Relaxed surfaces of TlPdO2 (Imma)

Miller indices refer to the conventional cell with roughly a = 10.0 Å, b = 5.5 Å, c = 4.5 Å. A slab's termination, or an adsorbate's site, needn't be the most stable one. Unless it was free, the lattice is the bulk crystal's, which may come from another functional.

A (100) slab (8 O, 4 Pd and 4 Tl atoms), relaxed in RPBE:
16
Lattice="4.5139 0 0 0 5.6115 0 0 0 24.383" pbc="T T F"
Tl 1.096 4.209 7.331
O 2.494 2.813 8.805
O 2.494 5.604 8.805
Pd 3.6 4.209 9.716
Pd 1.435 1.403 9.752
O 0.232 2.807 10.665
O 0.232 5.611 10.665
Tl 3.291 1.403 12
Tl 1.223 4.209 12.383
O 4.282 0.001 13.718
O 4.282 2.805 13.718
Pd 3.079 4.209 14.631
Pd 0.914 1.403 14.667
O 2.02 0.007 15.578
O 2.02 2.798 15.578
Tl 3.418 1.403 17.052

A (100) slab with CO added as an adsorbate (1 C, 17 O, 8 Pd and 8 Tl atoms), relaxed in RPBE with the first 22 atoms held:
34
Lattice="4.5139 5.6115 0 -4.5139 5.6115 0 0 0 24.383" pbc="T T F"
Tl 1.096 4.209 6.081
Tl 1.096 9.82 6.081
O -2.02 2.813 7.555
O -2.02 5.604 7.555
O 2.494 5.604 7.555
O -2.02 8.424 7.555
Pd -0.914 4.209 8.466
Pd -3.079 7.014 8.502
Pd 1.435 7.014 8.502
Pd -0.914 9.82 8.466
O 0.232 2.807 9.415
O -4.282 5.611 9.415
O 0.232 5.611 9.415
O 0.232 8.418 9.415
Tl -1.223 7.014 10.75
Tl 3.291 7.014 10.75
Tl -3.291 4.209 11.133
Tl 1.223 4.209 11.133
O -0.232 2.805 12.468
O -0.232 5.612 12.468
O 4.282 5.612 12.468
O -0.232 8.416 12.468
Pd 0.916 1.403 13.418
Pd -1.435 4.208 13.38
Pd 3.079 4.208 13.38
Pd 0.916 7.014 13.417
O 2.015 2.802 14.332
O -2.497 5.616 14.33
O 2.015 5.614 14.332
O 2.018 8.411 14.33
Tl -1.099 1.398 15.8
Tl -1.099 7.016 15.8
C 0.401 4.185 19.042
O 1.54 4.209 19.026

A (100) slab with CO added as an adsorbate (1 C, 17 O, 8 Pd and 8 Tl atoms), relaxed in RPBE with the first 22 atoms held:
34
Lattice="4.5139 5.6115 0 -4.5139 5.6115 0 0 0 24.383" pbc="T T F"
Tl 1.096 4.209 6.081
Tl 1.096 9.82 6.081
O -2.02 2.813 7.555
O -2.02 5.604 7.555
O 2.494 5.604 7.555
O -2.02 8.424 7.555
Pd -0.914 4.209 8.466
Pd -3.079 7.014 8.502
Pd 1.435 7.014 8.502
Pd -0.914 9.82 8.466
O 0.232 2.807 9.415
O -4.282 5.611 9.415
O 0.232 5.611 9.415
O 0.232 8.418 9.415
Tl -1.223 7.014 10.75
Tl 3.291 7.014 10.75
Tl -3.291 4.209 11.133
Tl 1.223 4.209 11.133
O -0.232 2.805 12.468
O -0.232 5.612 12.468
O 4.282 5.612 12.468
O -0.232 8.416 12.468
Pd 3.034 4.21 13.38
Pd 0.785 1.429 13.513
Pd -1.261 4.207 13.452
Pd 0.788 6.989 13.513
O 1.998 2.765 14.4
O 2.001 5.656 14.401
O -2.637 5.315 14.626
O 1.876 8.705 14.62
C -3.204 4.203 15.115
O 0.404 9.813 15.967
Tl 3.402 6.631 16.061
Tl -1.127 7.395 16.062

A (100) slab with CO2H added as an adsorbate (1 C, 1 H, 18 O, 8 Pd and 8 Tl atoms), relaxed in RPBE with the first 22 atoms held:
36
Lattice="4.5139 5.6115 0 -4.5139 5.6115 0 0 0 24.383" pbc="T T F"
Tl 1.096 4.209 6.081
Tl 1.096 9.82 6.081
O -2.02 2.813 7.555
O -2.02 5.604 7.555
O 2.494 5.604 7.555
O -2.02 8.424 7.555
Pd -0.914 4.209 8.466
Pd -3.079 7.014 8.502
Pd 1.435 7.014 8.502
Pd -0.914 9.82 8.466
O 0.232 2.807 9.415
O -4.282 5.611 9.415
O 0.232 5.611 9.415
O 0.232 8.418 9.415
Tl -1.223 7.014 10.75
Tl 3.291 7.014 10.75
Tl -3.291 4.209 11.133
Tl 1.223 4.209 11.133
O -0.232 2.805 12.468
O -0.232 5.612 12.468
O 4.282 5.612 12.468
O -0.232 8.416 12.468
Pd -1.348 4.147 13.428
Pd 3.061 4.228 13.371
Pd 0.917 7.015 13.413
Pd 0.805 1.461 13.502
O 2.013 5.63 14.337
O 1.963 2.834 14.373
O 2.002 8.423 14.357
O -2.492 5.613 14.583
C -2.718 5.28 15.823
Tl -0.746 8.071 15.911
Tl 2.95 6.977 16.16
O -3.784 5.335 16.449
O -1.563 4.878 16.476
H -1.854 4.642 17.376

A (100) slab with CO2H added as an adsorbate (1 C, 1 H, 18 O, 8 Pd and 8 Tl atoms), relaxed in RPBE with the first 22 atoms held:
36
Lattice="4.5139 5.6115 0 -4.5139 5.6115 0 0 0 24.383" pbc="T T F"
Tl 1.096 4.209 6.081
Tl 1.096 9.82 6.081
O -2.02 2.813 7.555
O -2.02 5.604 7.555
O 2.494 5.604 7.555
O -2.02 8.424 7.555
Pd -0.914 4.209 8.466
Pd -3.079 7.014 8.502
Pd 1.435 7.014 8.502
Pd -0.914 9.82 8.466
O 0.232 2.807 9.415
O -4.282 5.611 9.415
O 0.232 5.611 9.415
O 0.232 8.418 9.415
Tl -1.223 7.014 10.75
Tl 3.291 7.014 10.75
Tl -3.291 4.209 11.133
Tl 1.223 4.209 11.133
O -0.232 2.805 12.468
O -0.232 5.612 12.468
O 4.282 5.612 12.468
O -0.232 8.416 12.468
Pd -1.364 4.149 13.403
Pd 3.071 4.212 13.391
Pd 0.91 7.025 13.414
Pd 0.804 1.462 13.501
O 1.999 8.427 14.335
O 1.975 2.83 14.371
O 1.959 5.59 14.402
O -2.449 5.631 14.514
H -0.272 5.404 15.297
C -2.099 5.861 15.763
Tl 3.114 7.097 16.02
O -0.818 5.52 16.11
Tl 2.081 3.527 16.616
O -2.832 6.347 16.631

A (100) slab (16 O, 8 Pd and 8 Tl atoms), relaxed in RPBE with the first 22 atoms held:
32
Lattice="4.5139 5.6115 0 -4.5139 5.6115 0 0 0 24.383" pbc="T T F"
Tl 1.096 4.209 6.081
Tl 1.096 9.82 6.081
O -2.02 2.813 7.555
O -2.02 5.604 7.555
O 2.494 5.604 7.555
O -2.02 8.424 7.555
Pd -0.914 4.209 8.466
Pd -3.079 7.014 8.502
Pd 1.435 7.014 8.502
Pd -0.914 9.82 8.466
O 0.232 2.807 9.415
O -4.282 5.611 9.415
O 0.232 5.611 9.415
O 0.232 8.418 9.415
Tl -1.223 7.014 10.75
Tl 3.291 7.014 10.75
Tl -3.291 4.209 11.133
Tl 1.223 4.209 11.133
O -0.232 2.805 12.468
O -0.232 5.612 12.468
O 4.282 5.612 12.468
O -0.232 8.416 12.468
Pd 0.916 1.402 13.417
Pd -1.436 4.208 13.38
Pd 3.079 4.208 13.38
Pd 0.915 7.014 13.417
O 2.022 2.798 14.331
O -2.496 5.616 14.331
O 2.017 5.615 14.331
O 2.019 8.411 14.331
Tl -1.095 1.402 15.799
Tl -1.097 7.013 15.803
